Relaxed surfaces of I4InCs3 (Im-3m)

Miller indices refer to the conventional cell with roughly a = 8.9 Å. A slab's termination, or an adsorbate's site, needn't be the most stable one. Unless it was free, the lattice is the bulk crystal's, which may come from another functional.

A (321) slab (15 Cs, 20 I and 5 In atoms), relaxed in r2SCAN+rVV10 with the first 12 atoms held:
40
Lattice="7.7157 0 0 -2.5719 19.2464 0 0 0 28.2856" pbc="T T F"
Cs 2.572 7.561 12.952
I 6.43 7.561 12.952
I 1.286 17.184 12.952
Cs 5.144 17.184 12.952
In 0 4.124 14.143
I 3.858 4.124 14.143
I -1.286 13.747 14.143
Cs 2.572 13.747 14.143
I 1.286 0.687 15.333
Cs 5.144 0.687 15.333
Cs 0 10.311 15.333
I 3.858 10.311 15.333
Cs 0.285 1.807 8.189
I 4.172 1.828 8.237
Cs 0.14 8.394 9.419
I 4.027 8.562 9.363
I -0.927 17.807 9.4
In 2.244 18.163 9.758
I 1.14 4.838 10.402
Cs 4.994 4.888 10.516
I 3.905 14.195 10.495
Cs 0.025 14.33 10.529
In 4.508 11.097 11.576
I 6.449 1.446 11.803
Cs 2.533 1.481 11.838
I 1.317 10.998 11.774
I 3.942 16.482 16.516
I 1.519 6.967 16.637
Cs 5.37 6.998 16.594
In -0.579 16.339 16.594
I 6.625 3.541 17.436
Cs 2.716 3.497 17.684
I 1.417 12.911 17.805
Cs 5.268 12.804 17.863
In 2.108 9.637 18.608
Cs 0.004 0.115 18.91
I 3.859 0.127 19.002
I -0.94 9.527 19.052
I -1.554 15.849 19.944
Cs 2.211 15.876 19.936

A (211) slab (9 Cs, 12 I and 3 In atoms), relaxed in r2SCAN+rVV10 with the first 12 atoms held:
24
Lattice="7.7157 0 0 0 12.5997 0 0 0 27.2917" pbc="T T F"
I 1.286 3.15 11.827
Cs 5.144 3.15 11.827
I 1.286 9.45 11.827
Cs 5.144 9.45 11.827
In 2.572 0 13.646
I 6.43 0 13.646
Cs 2.572 6.3 13.646
I 6.43 6.3 13.646
Cs 0 3.15 15.464
I 3.858 3.15 15.464
Cs 0 9.45 15.464
I 3.858 9.45 15.464
Cs 2.99 3.295 8.188
I 6.87 3.356 8.195
I 4.25 6.328 9.942
I 3.875 0.054 10.026
Cs 0.061 12.593 10.023
In 7.473 5.925 10.198
In 5.387 5.925 17.094
I 1.269 0.054 17.266
I 0.893 6.328 17.349
Cs 5.083 12.593 17.269
Cs 2.154 3.295 19.104
I 5.989 3.356 19.097

A (321) slab (15 Cs, 20 I and 5 In atoms), relaxed in r2SCAN+rVV10 with the first 16 atoms held:
40
Lattice="7.7157 0 0 -2.5719 19.2464 0 0 0 27.0951" pbc="T T F"
Cs 0 8.248 11.762
I 3.858 8.248 11.762
I -1.286 17.872 11.762
In 2.572 17.872 11.762
I 1.286 4.812 12.952
Cs 5.144 4.812 12.952
Cs 0 14.435 12.952
I 3.858 14.435 12.952
Cs 2.572 1.375 14.143
I 6.43 1.375 14.143
I 1.286 10.998 14.143
In 5.144 10.998 14.143
Cs 2.572 7.561 15.333
I 6.43 7.561 15.333
I 1.286 17.184 15.333
Cs 5.144 17.184 15.333
I 4.328 18.537 7.918
Cs 0.509 18.606 8.036
I 1.61 8.68 8.183
Cs 5.438 8.685 8.177
I 6.784 5.422 9.358
I 1.399 15.242 9.438
Cs 5.213 15.211 9.389
In 2.257 5.733 9.713
Cs -0.044 1.942 10.499
Cs 2.392 11.677 10.531
I 3.873 1.931 10.585
I -1.476 11.624 10.585
I 3.824 4.078 16.58
Cs 2.779 13.816 16.637
In 0.65 4.04 16.714
I -1.086 13.812 16.685
Cs 0.026 10.258 17.691
I 3.912 10.299 17.662
Cs 5.216 0.634 17.767
I 1.358 0.694 17.836
In -0.574 16.66 18.632
I 1.04 6.541 18.869
Cs 4.917 6.8 18.861
I 4.09 16.529 19.004

A (111) slab (12 Cs, 16 I and 4 In atoms), relaxed in r2SCAN+rVV10 with the first 12 atoms held:
32
Lattice="12.5997 0 0 6.2999 10.9117 0 0 0 26.6676" pbc="T T F"
In 0 0 12.048
Cs 6.3 0 12.048
Cs 3.15 5.456 12.048
Cs 9.45 5.456 12.048
I 3.15 1.819 13.334
I 9.45 1.819 13.334
I 6.3 7.274 13.334
I 12.6 7.274 13.334
In 6.3 3.637 14.62
Cs 12.6 3.637 14.62
Cs 9.45 9.093 14.62
Cs 15.75 9.093 14.62
I 9.733 5.619 8.19
I 0.037 0.021 8.678
Cs 9.599 1.96 9.382
Cs 6.497 7.333 9.382
Cs 3.068 1.771 9.474
In 12.118 6.996 9.574
I 6.231 3.597 10.507
I 12.676 3.821 10.715
I 9.647 9.067 10.715
I 15.862 9.158 10.831
I 9.305 5.372 15.905
I 6.318 0.564 16.027
I 3.647 5.19 16.027
I 18.793 10.85 16.076
In 11.922 6.883 17.22
Cs 9.589 1.957 17.374
Cs 6.489 7.326 17.374
Cs 2.929 1.691 17.548
I 12.506 4.007 18.522
I 9.723 8.827 18.522

A (310) slab (12 Cs, 16 I and 4 In atoms), relaxed in r2SCAN+rVV10 with the first 12 atoms held:
32
Lattice="8.9093 0 0 -4.4547 14.0869 0 0 0 27.6495" pbc="T T F"
I 2.227 4.226 12.416
I 6.682 4.226 12.416
Cs 0 11.27 12.416
In 4.455 11.27 12.416
Cs 0 1.409 13.825
Cs 4.455 1.409 13.825
I -2.227 8.452 13.825
I 2.227 8.452 13.825
In 0 5.635 15.233
Cs 4.455 5.635 15.233
I -2.227 12.678 15.233
I 2.227 12.678 15.233
I 6.586 4.986 8.323
Cs -0.124 12.433 8.398
Cs 0.364 2.705 9.544
I 2.252 9.96 9.747
I -2.483 10.023 9.888
In 4.882 2.98 10.111
I 6.631 0.284 10.748
Cs 4.424 7.111 10.925
Cs -0.119 7.18 10.931
I -2.282 14.001 11.094
I 2.077 2.934 16.593
Cs -0.032 9.832 16.713
Cs 4.332 9.763 16.696
I 6.639 2.509 16.934
In 0.413 13.956 17.572
I 2.012 6.955 17.72
I 6.663 7.04 17.895
Cs -4.082 14.082 18.054
Cs -0.099 4.524 19.324
I 2.1 11.93 19.347

A (310) slab (12 Cs, 16 I and 4 In atoms), relaxed in r2SCAN+rVV10 with the first 16 atoms held:
32
Lattice="8.9093 0 0 -4.4547 14.0869 0 0 0 29.0582" pbc="T T F"
I 2.227 4.226 12.416
I 6.682 4.226 12.416
Cs 0 11.27 12.416
In 4.455 11.27 12.416
Cs 0 1.409 13.825
Cs 4.455 1.409 13.825
I -2.227 8.452 13.825
I 2.227 8.452 13.825
In 0 5.635 15.233
Cs 4.455 5.635 15.233
I -2.227 12.678 15.233
I 2.227 12.678 15.233
I 2.227 2.817 16.642
I 6.682 2.817 16.642
Cs 0 9.861 16.642
Cs 4.455 9.861 16.642
I 6.74 4.849 8.373
Cs 0.513 2.406 9.393
I -2.741 9.923 9.969
In 4.973 2.8 10.064
I 6.641 0.225 10.802
Cs 4.443 6.894 10.947
Cs -0.231 7.048 10.969
I -2.395 13.808 11.265
I 2.093 6.947 17.836
I -2.217 7.039 17.988
Cs -4.256 14.081 18.081
In 0.653 14.046 18.192
Cs 4.447 4.33 19.3
Cs -0.088 4.359 19.326
I 2.143 11.544 19.308
I 6.614 1.56 20.631

A (321) slab (24 Cs, 32 I and 8 In atoms), relaxed in r2SCAN+rVV10 with the first 24 atoms held:
64
Lattice="7.7157 0 0 -2.5719 19.2464 0 0 0 34.2384" pbc="T T F"
Cs 2.572 1.375 14.143
I 6.43 1.375 14.143
I 1.286 10.998 14.143
In 5.144 10.998 14.143
Cs 2.572 7.561 15.333
I 6.43 7.561 15.333
I 1.286 17.184 15.333
Cs 5.144 17.184 15.333
In 0 4.124 16.524
I 3.858 4.124 16.524
I -1.286 13.747 16.524
Cs 2.572 13.747 16.524
I 1.286 0.687 17.714
Cs 5.144 0.687 17.714
Cs 0 10.311 17.714
I 3.858 10.311 17.714
I 1.286 6.874 18.905
Cs 5.144 6.874 18.905
In 0 16.497 18.905
I 3.858 16.497 18.905
Cs 2.572 3.437 20.096
I 6.43 3.437 20.096
I 1.286 13.06 20.096
Cs 5.144 13.06 20.096
Cs 1.018 18.61 7.624
I 4.875 18.568 7.568
I 1.613 8.624 8.188
Cs 5.451 8.635 8.182
I 6.811 5.374 9.365
I 1.473 15.325 9.422
Cs 5.273 15.307 9.422
In 2.241 5.778 9.692
Cs 0.049 1.806 10.432
I -1.407 11.631 10.429
I 3.95 1.734 10.515
Cs 2.448 11.67 10.485
I 3.858 8.243 11.764
I -1.082 17.809 11.836
Cs -0.046 8.315 11.852
In 2.115 17.9 11.885
Cs 5.138 4.732 12.822
Cs 0.069 14.349 12.95
I 1.282 4.795 12.962
I 3.972 14.193 12.988
In 2.23 9.239 21.199
I 1.191 19.138 21.193
Cs 5.088 19.214 21.241
I -1.139 9.603 21.33
I 3.63 6.337 22.434
I -1.282 15.832 22.434
Cs 2.544 15.841 22.374
Cs -0.22 6.106 22.528
I 1.235 2.68 23.695
In 5.767 2.542 23.84
Cs 0.313 12.417 23.761
I 4.165 12.542 23.935
Cs 5.052 8.933 24.821
I 1.215 8.881 24.904
Cs -0.012 18.48 24.904
I 3.837 18.669 24.904
In 4.601 15.228 25.743
I 6.044 5.109 25.992
Cs 2.222 5.4 26.024
I 1.543 15.182 26.09

A (211) slab (15 Cs, 20 I and 5 In atoms), relaxed in r2SCAN+rVV10 with the first 12 atoms held:
40
Lattice="7.7157 0 0 0 12.5997 0 0 0 34.5661" pbc="T T F"
Cs 0 3.15 15.464
I 3.858 3.15 15.464
Cs 0 9.45 15.464
I 3.858 9.45 15.464
I 1.286 0 17.283
Cs 5.144 0 17.283
I 1.286 6.3 17.283
In 5.144 6.3 17.283
Cs 2.572 3.15 19.102
I 6.43 3.15 19.102
Cs 2.572 9.45 19.102
I 6.43 9.45 19.102
Cs 3.016 3.378 8.145
I 6.879 3.474 8.139
Cs 0.1 0.101 9.833
I 3.942 0.061 9.799
I 4.238 6.321 10.017
In 7.455 5.901 10.226
I 1.274 3.179 11.77
Cs 5.093 9.546 11.78
I 1.291 9.647 11.844
Cs 5.082 3.007 11.925
Cs 2.559 6.336 13.57
In 2.219 12.343 13.605
I 6.641 12.596 13.602
I 6.416 6.299 13.679
I 3.872 6.299 20.887
Cs 0.013 6.336 20.996
In 0.353 12.343 20.961
I 3.647 12.596 20.964
Cs 5.206 3.007 22.642
I 1.281 9.647 22.722
I 1.297 3.179 22.796
Cs 5.194 9.546 22.786
In 2.833 5.901 24.34
I 6.05 6.321 24.549
Cs 2.471 0.101 24.733
I 6.345 0.061 24.767
Cs 7.271 3.378 26.421
I 3.409 3.474 26.428

A (111) slab (18 Cs, 24 I and 6 In atoms), relaxed in r2SCAN+rVV10 with the first 20 atoms held:
48
Lattice="12.5997 0 0 6.2999 10.9117 0 0 0 31.8114" pbc="T T F"
I 3.15 1.819 13.334
I 9.45 1.819 13.334
I 6.3 7.274 13.334
I 12.6 7.274 13.334
In 6.3 3.637 14.62
Cs 12.6 3.637 14.62
Cs 9.45 9.093 14.62
Cs 15.75 9.093 14.62
I 0 0 15.906
I 6.3 0 15.906
I 3.15 5.456 15.906
I 9.45 5.456 15.906
Cs 3.15 1.819 17.192
Cs 9.45 1.819 17.192
Cs 6.3 7.274 17.192
In 12.6 7.274 17.192
I 6.3 3.637 18.478
I 12.6 3.637 18.478
I 9.45 9.093 18.478
I 15.75 9.093 18.478
I 9.706 5.604 8.15
I 18.839 10.877 8.444
Cs 9.563 2.013 9.297
Cs 6.525 7.275 9.297
Cs 2.946 1.701 9.557
In 12.078 6.973 9.574
I 6.193 3.575 10.584
I 12.629 3.843 10.705
I 9.643 9.015 10.705
I 15.839 9.145 10.735
In 18.514 10.689 11.719
Cs 9.35 5.398 12.107
Cs 15.756 5.503 12.107
Cs 12.643 10.893 12.107
In 18.616 10.748 19.432
Cs 6.38 0.039 19.818
Cs 9.333 5.388 19.795
Cs 3.224 5.506 19.818
I 3.082 1.779 21.009
I 12.501 7.217 20.982
I 9.824 1.568 21.133
I 6.27 7.724 21.133
In 5.589 3.227 22.439
Cs 12.768 3.635 22.374
Cs 9.532 9.24 22.374
Cs 15.498 8.948 22.703
I 6.151 0.3 23.689
I 3.336 5.177 23.689

A (110) slab (9 Cs, 12 I and 3 In atoms), relaxed in r2SCAN+rVV10 with the first 12 atoms held:
24
Lattice="7.7157 0 0 -2.5719 7.2744 0 0 0 35.2796" pbc="T T F"
I 1.286 1.819 14.49
Cs 5.144 1.819 14.49
Cs 0 5.456 14.49
I 3.858 5.456 14.49
Cs 0 0 17.64
I 3.858 0 17.64
I -1.286 3.637 17.64
In 2.572 3.637 17.64
I 1.286 1.819 20.79
Cs 5.144 1.819 20.79
Cs 0 5.456 20.79
I 3.858 5.456 20.79
I 3.71 5.91 8.197
Cs -0.218 5.755 8.3
I -1.078 3.3 11.014
In 7.006 0.064 11.126
Cs 2.778 3.609 11.302
I 1.269 7.249 11.366
I 1.269 7.249 23.913
Cs 2.778 3.609 23.977
In 7.006 0.064 24.154
I -1.078 3.3 24.265
Cs -0.218 5.755 26.979
I 3.71 5.91 27.083

A (310) slab (18 Cs, 24 I and 6 In atoms), relaxed in r2SCAN+rVV10 with the first 20 atoms held:
48
Lattice="8.9093 0 0 -4.4547 14.0869 0 0 0 33.2843" pbc="T T F"
Cs 0 1.409 13.825
Cs 4.455 1.409 13.825
I -2.227 8.452 13.825
I 2.227 8.452 13.825
In 0 5.635 15.233
Cs 4.455 5.635 15.233
I -2.227 12.678 15.233
I 2.227 12.678 15.233
I 2.227 2.817 16.642
I 6.682 2.817 16.642
Cs 0 9.861 16.642
Cs 4.455 9.861 16.642
Cs 0 0 18.051
In 4.455 0 18.051
I -2.227 7.043 18.051
I 2.227 7.043 18.051
Cs 0 4.226 19.46
Cs 4.455 4.226 19.46
I -2.227 11.27 19.46
I 2.227 11.27 19.46
I 6.564 5.03 8.318
Cs -0.007 12.525 8.291
Cs 0.389 2.797 9.524
I -2.329 9.996 9.64
I 2.297 9.977 9.614
In 4.903 3.036 10.122
I 6.69 0.333 10.666
Cs -0.088 7.22 10.947
I -2.209 14.043 10.942
Cs 4.468 7.178 10.962
In 4.569 11.406 11.69
I 6.705 4.247 12.422
I 2.153 4.37 12.409
Cs 0.073 11.297 12.491
I 6.57 1.268 20.726
In 5.101 8.638 20.748
I 2.236 1.382 20.81
Cs 0.498 8.314 21.21
I 6.641 5.77 22.23
Cs -0.099 12.618 22.322
Cs 4.426 12.631 22.38
I 2.259 5.131 22.736
In 0.48 2.568 23.204
I -2.263 9.801 23.366
Cs 5.057 2.769 23.722
I 2.159 10.207 24.041
Cs 4.35 7.458 24.871
I 2.228 0.701 24.963
